Relaxed point defects in CaTi5O11 (Pnma)

Each is one defect in a periodic cell, named by the atoms that it adds and removes. Nearby atoms may have rearranged, and its site needn't be the most stable one. Unless it was free, the lattice is the bulk crystal's, which may come from another functional.

One O vacancy (Ca12O131Ti60, charge +2), loosely relaxed in r2SCAN:
203
Lattice="0 0 11.3016 12.0466 0 0 0 17.7914 0" pbc="T T T"
O 5.077 0.773 0.024
Ti 3.272 1.302 0
O 1.281 1.367 0.001
O 6.569 3.165 0.001
Ca 1.439 4.377 0.01
O 11.123 4.432 0.004
O 1.303 7.564 0.02
O 8.913 7.954 0
O 5.041 8.112 0.046
O 6.954 9.709 0.023
O 3.106 9.906 0.004
O 5.458 12.108 0.015
O 10.779 16.472 0.009
O 3.126 16.815 0.012
O 0.963 13.197 0.057
Ti 7.163 13.358 0.062
Ti 0.844 13.58 1.838
O 11.096 0.807 1.882
O 2.897 0.95 1.886
Ti 0.838 1.38 1.886
O 7.306 1.361 1.879
Ti 9.266 1.353 1.88
O 9.492 3.135 1.885
O 0.555 3.161 1.89
O 5.092 4.466 1.88
Ca 7.463 4.501 1.857
O 0.552 5.714 1.887
O 9.549 5.816 1.887
Ti 0.769 7.475 1.884
O 7.31 7.525 1.879
Ti 9.292 7.593 1.881
O 2.928 7.914 1.886
O 11.12 8.16 1.879
Ti 2.819 9.778 1.885
O 1.005 9.899 1.889
O 9.158 9.861 1.88
Ti 11.229 10.334 1.881
O 4.657 10.383 1.886
O 11.368 12.137 1.882
O 6.978 13.379 1.879
Ca 4.694 13.562 1.901
O 2.507 14.612 1.886
O 11.437 14.671 1.869
O 4.733 16.32 1.887
Ti 2.752 16.416 1.885
Ti 11.202 16.578 1.879
O 9.138 16.857 1.88
O 0.958 16.985 1.884
Ti 10.909 4.441 1.965
Ti 4.923 4.394 3.681
O 5.041 8.113 3.723
O 6.953 9.71 3.739
O 0.973 13.188 3.706
O 10.778 16.465 3.748
O 5.076 0.773 3.751
O 8.927 0.972 3.765
Ti 3.271 1.302 3.77
O 1.28 1.368 3.773
Ti 6.84 1.362 3.77
O 3.513 3.08 3.758
O 6.566 3.164 3.75
Ca 1.437 4.377 3.799
O 11.122 4.432 3.763
O 3.473 5.73 3.8
O 6.569 5.736 3.763
Ti 6.812 7.528 3.762
O 1.303 7.563 3.751
O 8.912 7.955 3.76
O 3.107 9.906 3.769
Ti 8.765 10.211 3.769
Ti 5.206 10.327 3.776
O 10.77 10.3 3.765
O 8.528 11.993 3.781
O 5.456 12.111 3.76
Ca 10.554 13.256 3.814
O 5.521 14.644 3.81
O 8.579 14.668 3.793
Ti 5.222 16.436 3.782
Ti 8.782 16.451 3.772
O 3.125 16.817 3.759
O 6.992 17.001 3.758
Ti 3.289 7.485 3.86
Ti 7.155 13.353 3.858
O 7.299 1.36 5.644
O 5.105 4.445 5.648
Ca 7.469 4.451 5.628
O 0.551 5.731 5.631
O 9.514 5.783 5.636
O 7.292 7.547 5.64
Ti 9.282 7.561 5.647
O 11.087 8.1 5.619
O 9.146 9.854 5.647
O 4.749 10.268 5.646
Ti 1.122 13.336 5.579
O 11.535 14.618 5.575
O 2.515 14.669 5.597
Ti 11.246 16.419 5.643
O 9.16 16.823 5.648
O 0.959 16.992 5.649
O 11.091 0.786 5.659
O 2.903 0.942 5.653
Ti 9.298 1.34 5.652
Ti 0.808 1.367 5.661
O 9.518 3.119 5.667
O 0.545 3.161 5.673
Ti 10.924 4.451 5.735
Ti 0.792 7.522 5.651
O 2.912 7.922 5.663
O 0.964 9.688 5.657
Ti 2.749 10.247 5.669
Ti 11.241 10.26 5.654
O 2.541 12.022 5.682
O 11.5 12.063 5.684
O 6.962 13.325 5.66
Ca 4.595 13.358 5.685
O 4.745 16.427 5.651
Ti 2.752 16.451 5.652
Ti 4.909 4.426 7.445
O 5.068 0.786 7.537
O 8.922 0.956 7.531
O 1.281 1.348 7.537
Ti 3.273 1.325 7.536
Ti 6.831 1.367 7.531
O 3.493 3.105 7.526
O 6.569 3.162 7.524
O 11.124 4.476 7.536
O 6.58 5.729 7.525
O 3.494 5.766 7.532
O 1.273 7.524 7.536
Ti 3.279 7.536 7.536
Ti 6.83 7.52 7.531
O 8.922 7.922 7.531
O 5.063 8.097 7.534
O 6.985 9.694 7.532
O 3.129 9.86 7.537
Ti 8.78 10.234 7.532
O 10.773 10.213 7.53
Ti 5.224 10.27 7.536
O 8.585 12.018 7.538
O 5.478 12.06 7.54
O 0.951 13.373 7.528
Ca 10.627 13.396 7.514
O 5.481 14.627 7.541
O 8.554 14.674 7.537
Ti 5.219 16.417 7.536
O 10.787 16.365 7.529
Ti 8.776 16.454 7.531
O 3.123 16.802 7.536
O 6.985 16.99 7.529
Ca 1.438 4.449 7.558
Ti 7.159 13.333 7.61
O 11.091 0.788 9.402
O 2.904 0.943 9.42
Ti 9.298 1.339 9.41
Ti 0.809 1.367 9.412
O 7.299 1.362 9.415
O 9.519 3.119 9.407
O 0.547 3.161 9.41
O 5.105 4.439 9.412
Ca 7.47 4.449 9.386
O 0.553 5.731 9.449
O 9.514 5.783 9.439
Ti 0.793 7.522 9.419
O 7.292 7.548 9.42
Ti 9.283 7.561 9.415
O 2.912 7.918 9.409
O 11.087 8.099 9.439
O 0.964 9.687 9.417
O 9.148 9.852 9.416
Ti 2.749 10.251 9.404
O 4.749 10.266 9.427
Ti 11.242 10.26 9.408
O 2.542 12.023 9.385
O 11.5 12.061 9.365
Ti 1.119 13.343 9.358
O 6.962 13.328 9.414
Ca 4.597 13.358 9.424
O 4.746 16.429 9.422
Ti 11.247 16.419 9.418
Ti 2.753 16.451 9.42
O 9.16 16.824 9.413
O 0.959 16.993 9.422
Ti 10.923 4.449 9.502
O 11.53 14.619 9.476
O 2.519 14.67 9.46
Ti 4.925 4.393 11.21
Ti 3.288 7.486 11.213
Ca 10.56 13.246 11.217
O 8.927 0.972 11.296
Ti 6.841 1.363 11.292
O 3.513 3.08 11.296
O 3.473 5.73 11.267
O 6.567 5.736 11.285
Ti 6.812 7.527 11.3
Ti 8.766 10.209 11.294
Ti 5.208 10.326 11.296
O 10.771 10.306 11.296
O 8.527 11.992 11.289
O 5.519 14.642 11.271
O 8.586 14.669 11.28
Ti 5.223 16.434 11.289
Ti 8.783 16.453 11.29
O 6.993 16.999 11.299

One O vacancy (Ca12O131Ti60, charge +1, atomic moments summing to 0.9 μB), loosely relaxed in r2SCAN:
203
Lattice="0 0 11.3016 12.0466 0 0 0 17.7914 0" pbc="T T T"
O 5.077 0.776 0.025
Ti 3.273 1.304 -0.001
O 1.28 1.368 0
O 6.565 3.166 0.002
Ca 1.443 4.384 0.009
O 11.123 4.429 0.004
O 1.284 7.582 0.017
O 8.917 7.952 -0.001
O 5.05 8.108 0.045
O 6.959 9.707 0.024
O 5.46 12.107 0.017
O 10.776 16.484 0.004
O 3.129 16.818 0.012
O 0.964 13.175 0.067
Ti 7.162 13.353 0.06
Ti 0.853 13.567 1.848
O 11.095 0.815 1.881
O 2.898 0.952 1.885
Ti 0.836 1.379 1.885
O 7.305 1.359 1.879
Ti 9.27 1.353 1.88
O 9.49 3.137 1.885
O 0.558 3.162 1.889
O 5.09 4.476 1.88
Ca 7.459 4.505 1.858
O 0.551 5.712 1.887
O 9.551 5.816 1.887
Ti 0.772 7.478 1.883
O 7.312 7.524 1.879
Ti 9.294 7.596 1.881
O 2.907 7.888 1.885
O 11.118 8.158 1.879
Ti 2.819 9.781 1.888
O 0.996 9.908 1.89
O 9.153 9.859 1.88
Ti 11.228 10.338 1.881
O 4.677 10.366 1.886
O 11.343 12.142 1.88
O 6.979 13.386 1.879
Ca 4.691 13.558 1.901
O 2.509 14.616 1.885
O 11.44 14.674 1.87
O 4.738 16.324 1.886
Ti 2.752 16.419 1.885
Ti 11.203 16.565 1.879
O 9.138 16.853 1.879
O 0.959 16.989 1.885
Ti 10.911 4.442 1.963
O 5.076 0.776 3.75
O 6.563 3.165 3.749
Ti 4.915 4.413 3.686
O 5.049 8.109 3.724
O 6.958 9.708 3.738
O 0.973 13.167 3.697
O 8.927 0.975 3.765
Ti 3.272 1.305 3.77
O 1.28 1.369 3.772
Ti 6.841 1.366 3.769
O 3.513 3.083 3.757
Ca 1.441 4.383 3.798
O 11.122 4.429 3.763
O 3.47 5.741 3.796
O 6.575 5.734 3.765
Ti 3.281 7.507 3.846
Ti 6.815 7.529 3.761
O 1.284 7.579 3.754
O 8.916 7.952 3.761
O 3.12 9.903 3.78
Ti 8.767 10.21 3.768
Ti 5.205 10.321 3.775
O 10.767 10.296 3.766
O 8.528 11.994 3.782
O 5.461 12.11 3.757
Ca 10.559 13.253 3.816
O 5.517 14.643 3.81
O 8.58 14.669 3.794
Ti 5.222 16.436 3.782
Ti 8.783 16.451 3.772
O 10.776 16.479 3.752
O 3.129 16.82 3.758
O 6.992 17.001 3.759
Ti 7.153 13.349 3.857
O 7.299 1.361 5.644
O 5.102 4.45 5.648
Ca 7.464 4.449 5.628
O 0.549 5.728 5.63
O 9.513 5.781 5.635
Ti 0.795 7.524 5.65
O 7.292 7.549 5.64
Ti 9.284 7.562 5.647
O 11.084 8.096 5.62
O 9.143 9.852 5.647
O 4.764 10.262 5.647
Ti 1.125 13.323 5.591
O 11.537 14.617 5.572
O 2.52 14.67 5.594
Ti 11.247 16.416 5.642
O 9.156 16.824 5.648
O 0.96 16.995 5.645
O 11.09 0.792 5.663
O 2.904 0.948 5.653
Ti 9.298 1.34 5.652
Ti 0.809 1.365 5.66
O 9.517 3.12 5.667
O 0.549 3.161 5.674
Ti 10.926 4.453 5.733
O 2.899 7.911 5.665
O 0.957 9.688 5.663
Ti 2.754 10.235 5.666
Ti 11.241 10.261 5.655
O 2.545 12.017 5.682
O 11.492 12.064 5.687
Ca 4.586 13.345 5.683
O 6.959 13.328 5.66
Ti 2.752 16.447 5.651
O 4.748 16.435 5.65
O 5.067 0.788 7.537
O 8.921 0.957 7.531
O 1.28 1.342 7.537
Ti 3.273 1.327 7.535
Ti 6.831 1.367 7.531
O 3.491 3.107 7.526
O 6.569 3.161 7.524
Ti 4.905 4.435 7.451
O 11.123 4.474 7.536
O 6.586 5.725 7.526
O 3.493 5.767 7.53
O 1.262 7.527 7.535
Ti 3.274 7.544 7.536
Ti 6.831 7.52 7.531
O 8.925 7.919 7.531
O 5.069 8.092 7.534
O 6.988 9.693 7.532
O 3.145 9.859 7.538
Ti 8.78 10.234 7.531
O 10.771 10.202 7.53
Ti 5.222 10.267 7.536
O 8.587 12.019 7.538
O 5.483 12.06 7.54
O 0.962 13.364 7.532
Ca 10.637 13.405 7.516
O 5.476 14.625 7.54
O 8.552 14.674 7.536
Ti 5.216 16.415 7.535
O 10.785 16.367 7.529
Ti 8.777 16.453 7.53
O 3.125 16.8 7.536
O 6.984 16.99 7.528
Ca 1.439 4.458 7.556
Ti 7.158 13.33 7.608
O 11.091 0.793 9.397
O 2.904 0.949 9.419
Ti 9.298 1.339 9.41
Ti 0.809 1.366 9.412
O 7.299 1.362 9.414
O 9.518 3.119 9.406
O 0.549 3.161 9.408
O 5.103 4.445 9.412
Ca 7.465 4.447 9.388
O 0.551 5.729 9.449
O 9.513 5.78 9.439
Ti 0.796 7.524 9.419
O 7.292 7.55 9.42
Ti 9.285 7.562 9.415
O 2.899 7.91 9.407
O 11.084 8.096 9.438
O 0.958 9.689 9.409
O 9.144 9.851 9.415
Ti 2.754 10.24 9.409
O 4.764 10.259 9.426
Ti 11.242 10.261 9.406
O 2.547 12.018 9.382
O 11.491 12.063 9.363
Ti 1.122 13.329 9.368
Ca 4.589 13.347 9.425
O 6.96 13.331 9.413
Ti 2.752 16.447 9.42
O 4.75 16.436 9.422
Ti 11.247 16.416 9.418
O 9.157 16.824 9.412
O 0.96 16.995 9.425
Ti 10.926 4.452 9.5
O 11.533 14.618 9.478
O 2.524 14.671 9.466
Ti 4.916 4.413 11.216
Ti 3.281 7.508 11.227
Ca 10.563 13.242 11.217
O 8.927 0.975 11.296
Ti 6.841 1.367 11.293
O 3.513 3.083 11.297
O 3.471 5.741 11.266
O 6.573 5.733 11.284
Ti 6.815 7.528 11.3
O 3.12 9.903 11.293
Ti 8.767 10.208 11.294
Ti 5.205 10.319 11.296
O 10.769 10.3 11.295
O 8.527 11.993 11.288
O 5.516 14.641 11.27
O 8.587 14.669 11.278
Ti 5.223 16.434 11.288
Ti 8.784 16.452 11.289
O 6.993 17 11.298

One Ca vacancy (Ca11O132Ti60, charge -2), loosely relaxed in r2SCAN:
203
Lattice="0 0 11.3016 12.0466 0 0 0 17.7914 0" pbc="T T T"
O 5.074 0.761 0.002
O 1.267 1.351 -0.001
Ti 3.263 1.351 0
O 10.999 4.447 0.02
O 1.27 7.547 -0.001
Ti 3.266 7.544 0
O 5.076 8.137 0
O 3.121 9.873 0.001
Ti 5.215 10.259 0.001
O 8.557 12.021 0.004
O 5.474 12.066 0.006
O 5.476 14.623 0.006
O 8.556 14.668 0.004
Ti 5.214 16.429 0.001
O 3.122 16.814 0.001
Ti 7.141 13.345 0.081
Ti 1.119 13.345 1.801
O 11.078 0.767 1.865
O 2.897 0.958 1.886
O 7.291 1.337 1.884
Ti 0.792 1.386 1.87
Ti 9.292 1.357 1.881
O 9.494 3.112 1.91
O 5.125 4.449 1.889
Ca 7.485 4.448 1.856
Ti 11.005 4.45 1.934
O 9.497 5.787 1.909
Ti 0.795 7.512 1.869
Ti 9.292 7.542 1.88
O 7.292 7.56 1.884
O 2.901 7.94 1.885
O 11.08 8.13 1.862
O 0.957 9.705 1.893
O 9.145 9.887 1.882
Ti 2.751 10.226 1.883
O 4.749 10.266 1.887
Ti 11.234 10.264 1.88
O 2.53 12.013 1.88
O 11.499 12.067 1.877
Ca 4.586 13.345 1.903
O 6.947 13.343 1.889
O 11.499 14.622 1.878
O 2.531 14.674 1.88
O 4.75 16.423 1.886
Ti 11.234 16.425 1.879
Ti 2.751 16.461 1.882
O 9.146 16.8 1.881
O 0.957 16.982 1.89
O 0.429 3.124 1.969
O 0.429 5.774 1.969
Ca 1.428 4.447 3.745
Ti 4.907 4.447 3.684
Ca 10.611 13.345 3.742
O 5.066 0.788 3.768
O 8.921 0.946 3.766
O 1.288 1.332 3.771
Ti 3.262 1.337 3.763
Ti 6.831 1.366 3.763
O 3.493 3.116 3.761
O 6.578 3.16 3.768
O 11.095 4.448 3.788
O 6.58 5.735 3.769
O 3.495 5.781 3.761
Ti 6.832 7.529 3.762
O 1.288 7.564 3.771
Ti 3.263 7.559 3.762
O 8.922 7.951 3.765
O 5.067 8.109 3.766
O 6.98 9.707 3.769
O 3.126 9.868 3.769
Ti 8.778 10.229 3.763
Ti 5.212 10.267 3.767
O 10.774 10.262 3.764
O 8.555 12.016 3.776
O 5.469 12.066 3.774
O 0.927 13.344 3.764
Ti 7.146 13.345 3.847
O 5.47 14.623 3.774
O 8.555 14.672 3.777
Ti 5.212 16.421 3.767
O 10.774 16.425 3.764
Ti 8.779 16.46 3.762
O 3.128 16.819 3.768
O 6.98 16.981 3.766
O 11.092 0.794 5.648
O 7.297 1.334 5.646
Ti 9.29 1.336 5.648
O 9.487 3.109 5.649
Ca 7.458 4.447 5.63
O 9.488 5.788 5.648
O 7.297 7.563 5.646
Ti 9.291 7.561 5.647
O 11.092 8.102 5.644
O 9.152 9.87 5.648
Ti 11.237 10.265 5.647
O 2.532 12.013 5.645
O 11.495 12.065 5.641
Ti 1.122 13.344 5.569
O 11.495 14.623 5.642
O 2.533 14.674 5.645
Ti 11.237 16.423 5.647
O 9.153 16.818 5.648
O 2.908 0.955 5.653
Ti 0.815 1.375 5.651
O 0.574 3.161 5.652
O 5.102 4.448 5.653
Ti 10.917 4.447 5.715
O 0.576 5.734 5.651
Ti 0.815 7.52 5.65
O 2.91 7.942 5.652
O 0.959 9.706 5.654
Ti 2.755 10.227 5.652
O 4.75 10.262 5.653
Ca 4.586 13.345 5.672
O 6.943 13.343 5.653
O 4.75 16.426 5.653
Ti 2.756 16.46 5.651
O 0.96 16.981 5.651
O 5.066 0.789 7.54
O 8.922 0.949 7.53
O 1.286 1.332 7.534
Ti 3.263 1.337 7.541
Ti 6.832 1.367 7.533
O 3.489 3.117 7.531
O 6.584 3.159 7.517
Ti 4.902 4.447 7.469
O 11.092 4.45 7.496
O 6.586 5.735 7.516
O 3.491 5.78 7.531
Ti 6.833 7.528 7.532
O 1.287 7.562 7.533
Ti 3.264 7.559 7.54
O 8.923 7.948 7.529
O 5.067 8.107 7.536
O 6.98 9.707 7.528
O 3.127 9.867 7.535
Ti 8.778 10.229 7.535
Ti 5.212 10.267 7.537
O 10.774 10.263 7.528
O 8.555 12.016 7.531
O 5.47 12.065 7.539
O 0.926 13.344 7.526
Ca 10.611 13.345 7.511
O 5.471 14.623 7.54
O 8.555 14.672 7.531
Ti 5.212 16.421 7.536
O 10.774 16.425 7.528
Ti 8.779 16.46 7.534
O 3.128 16.819 7.535
O 6.98 16.98 7.525
Ca 1.418 4.449 7.588
Ti 7.146 13.345 7.613
O 0.424 3.122 9.337
O 0.426 5.774 9.34
Ti 1.118 13.344 9.334
O 11.079 0.765 9.43
O 2.897 0.955 9.417
O 7.294 1.339 9.41
Ti 0.793 1.379 9.432
Ti 9.293 1.361 9.416
O 9.507 3.112 9.399
O 5.132 4.449 9.399
Ca 7.491 4.448 9.399
O 9.508 5.784 9.4
Ti 0.795 7.516 9.432
Ti 9.294 7.535 9.416
O 7.294 7.558 9.409
O 2.901 7.941 9.417
O 11.08 8.132 9.427
O 0.957 9.706 9.413
O 9.146 9.889 9.414
Ti 2.751 10.227 9.421
O 4.749 10.266 9.419
Ti 11.233 10.264 9.415
O 2.53 12.014 9.41
O 11.499 12.067 9.406
Ca 4.587 13.345 9.442
O 6.948 13.343 9.417
O 11.498 14.621 9.406
O 2.531 14.674 9.41
O 4.75 16.422 9.419
Ti 11.233 16.424 9.415
Ti 2.751 16.461 9.42
O 9.146 16.799 9.414
O 0.957 16.981 9.411
Ti 11.025 4.448 9.554
Ti 4.887 4.448 11.219
O 8.916 0.957 11.299
Ti 6.828 1.372 11.299
O 3.631 3.062 11.294
O 6.612 3.162 11.293
O 6.617 5.734 11.293
O 3.631 5.833 11.296
Ti 6.829 7.524 11.298
O 8.917 7.941 11.298
O 6.987 9.718 11.299
Ti 8.778 10.235 11.299
O 10.776 10.273 11.297
O 0.927 13.344 11.296
Ca 10.611 13.346 11.278
O 10.776 16.414 11.297
Ti 8.778 16.454 11.299
O 6.987 16.971 11.296

One Ca vacancy (Ca11O132Ti60, charge -1, atomic moments summing to 0.8 μB), loosely relaxed in r2SCAN:
203
Lattice="0 0 11.3016 12.0466 0 0 0 17.7914 0" pbc="T T T"
O 5.072 0.766 0.006
O 8.918 0.967 0
O 1.254 1.376 0.015
Ti 3.266 1.357 0.002
O 3.633 5.832 0
O 1.256 7.523 0.014
Ti 3.267 7.54 0.002
O 8.921 7.93 -0.001
O 5.073 8.131 0.003
O 3.117 9.869 0.002
Ti 5.214 10.259 0.001
O 8.554 12.02 0.003
O 5.475 12.064 0.007
O 5.475 14.625 0.007
O 8.555 14.668 0.003
Ti 5.214 16.43 0
O 3.118 16.819 0.002
Ti 7.137 13.345 0.082
Ti 11.017 4.449 1.772
Ti 1.117 13.344 1.8
O 11.075 0.766 1.872
O 2.889 0.957 1.889
O 7.298 1.346 1.885
Ti 0.794 1.353 1.876
Ti 9.29 1.355 1.881
O 9.523 3.119 1.93
O 5.133 4.449 1.891
Ca 7.487 4.447 1.858
O 9.524 5.778 1.932
Ti 0.796 7.542 1.875
Ti 9.292 7.543 1.88
O 7.298 7.55 1.885
O 2.893 7.94 1.888
O 11.077 8.13 1.869
O 0.952 9.688 1.897
O 9.144 9.882 1.882
Ti 2.753 10.226 1.883
O 4.745 10.264 1.888
Ti 11.228 10.267 1.88
O 2.525 12.009 1.881
O 11.5 12.065 1.877
Ca 4.582 13.345 1.903
O 6.945 13.344 1.89
O 11.5 14.623 1.878
O 2.526 14.678 1.881
O 4.745 16.425 1.887
Ti 11.227 16.42 1.88
Ti 2.754 16.461 1.883
O 9.144 16.805 1.882
O 0.952 17 1.894
O 0.378 3.124 2.019
O 0.38 5.773 2.017
Ca 1.486 4.449 3.73
Ti 4.92 4.447 3.686
Ca 10.61 13.345 3.744
O 5.067 0.793 3.768
O 8.923 0.952 3.765
O 1.28 1.349 3.771
Ti 3.27 1.337 3.764
Ti 6.833 1.368 3.763
O 3.504 3.114 3.761
O 6.587 3.163 3.769
O 11.151 4.445 3.78
O 6.588 5.733 3.769
O 3.506 5.784 3.761
O 1.281 7.547 3.77
Ti 6.834 7.528 3.763
Ti 3.271 7.56 3.764
O 8.924 7.945 3.764
O 5.068 8.104 3.766
O 6.979 9.701 3.77
O 3.125 9.864 3.771
Ti 8.776 10.233 3.763
Ti 5.211 10.269 3.769
O 10.77 10.264 3.765
O 8.552 12.017 3.778
O 5.468 12.065 3.775
O 0.925 13.344 3.765
Ti 7.143 13.345 3.849
O 5.468 14.624 3.776
O 8.553 14.672 3.778
Ti 5.211 16.42 3.769
O 10.77 16.424 3.765
Ti 8.776 16.456 3.762
O 3.125 16.823 3.77
O 6.979 16.986 3.768
O 11.092 0.794 5.644
O 7.303 1.347 5.646
Ti 9.291 1.325 5.647
Ti 0.814 1.366 5.65
O 9.524 3.112 5.616
O 0.533 3.17 5.629
Ca 7.464 4.447 5.63
O 0.533 5.725 5.63
O 9.526 5.785 5.614
Ti 0.815 7.529 5.649
O 7.304 7.549 5.646
Ti 9.292 7.573 5.646
O 11.093 8.103 5.641
O 9.15 9.861 5.648
Ti 11.236 10.267 5.648
O 2.53 12.011 5.647
O 11.496 12.064 5.642
Ti 1.122 13.345 5.568
O 11.496 14.625 5.643
O 2.531 14.676 5.647
Ti 11.236 16.421 5.648
O 9.151 16.826 5.648
O 0.957 16.994 5.65
O 2.901 0.961 5.651
O 5.109 4.448 5.652
O 2.903 7.936 5.65
O 0.957 9.693 5.652
Ti 2.755 10.227 5.653
O 4.747 10.259 5.655
Ca 4.582 13.345 5.674
O 6.94 13.344 5.654
O 4.747 16.43 5.654
Ti 2.755 16.46 5.653
Ti 10.926 4.447 5.788
O 5.065 0.796 7.54
O 8.925 0.96 7.528
Ti 3.264 1.339 7.542
O 1.279 1.355 7.528
Ti 6.833 1.369 7.535
O 3.493 3.118 7.528
O 6.589 3.162 7.517
Ti 4.911 4.447 7.47
O 11.089 4.448 7.532
O 6.59 5.733 7.517
O 3.494 5.779 7.528
O 1.28 7.542 7.528
Ti 6.834 7.526 7.534
Ti 3.266 7.558 7.541
O 8.926 7.937 7.527
O 5.066 8.101 7.536
O 6.98 9.7 7.527
O 3.123 9.86 7.536
Ti 8.776 10.231 7.536
Ti 5.212 10.266 7.538
O 10.772 10.26 7.528
O 8.553 12.015 7.53
O 5.469 12.063 7.541
O 0.925 13.344 7.527
Ca 10.609 13.345 7.511
O 5.469 14.625 7.542
O 8.554 14.673 7.53
Ti 5.212 16.422 7.538
O 10.772 16.427 7.528
Ti 8.777 16.457 7.535
O 3.124 16.827 7.536
O 6.98 16.987 7.524
Ca 1.454 4.447 7.597
Ti 7.144 13.345 7.614
O 0.419 3.128 9.329
O 0.42 5.769 9.328
Ti 1.117 13.345 9.333
O 11.078 0.77 9.43
O 2.886 0.965 9.42
O 7.297 1.344 9.41
Ti 0.792 1.38 9.433
Ti 9.294 1.36 9.417
O 9.515 3.117 9.396
O 5.133 4.449 9.399
Ca 7.488 4.447 9.402
O 9.515 5.779 9.396
Ti 0.794 7.517 9.432
Ti 9.295 7.536 9.416
O 7.297 7.552 9.41
O 2.89 7.932 9.42
O 11.079 8.127 9.427
O 0.955 9.693 9.416
O 9.144 9.881 9.414
Ti 2.749 10.227 9.422
O 4.746 10.261 9.42
Ti 11.232 10.264 9.415
O 2.527 12.011 9.41
O 11.499 12.065 9.406
Ca 4.584 13.345 9.443
O 6.946 13.344 9.418
O 11.499 14.624 9.406
O 2.528 14.677 9.41
O 4.746 16.428 9.42
Ti 11.232 16.424 9.415
Ti 2.75 16.461 9.422
O 9.145 16.806 9.414
O 0.955 16.994 9.414
Ti 11.022 4.448 9.496
Ti 4.894 4.448 11.222
Ti 6.827 1.373 11.298
O 3.632 3.065 11.3
O 6.616 3.163 11.295
O 11.015 4.449 11.288
O 6.619 5.732 11.295
Ti 6.828 7.523 11.297
O 6.986 9.71 11.3
Ti 8.776 10.237 11.298
O 10.773 10.271 11.298
O 0.926 13.344 11.296
Ca 10.609 13.345 11.275
O 10.773 16.417 11.297
Ti 8.776 16.451 11.297
O 6.987 16.977 11.297
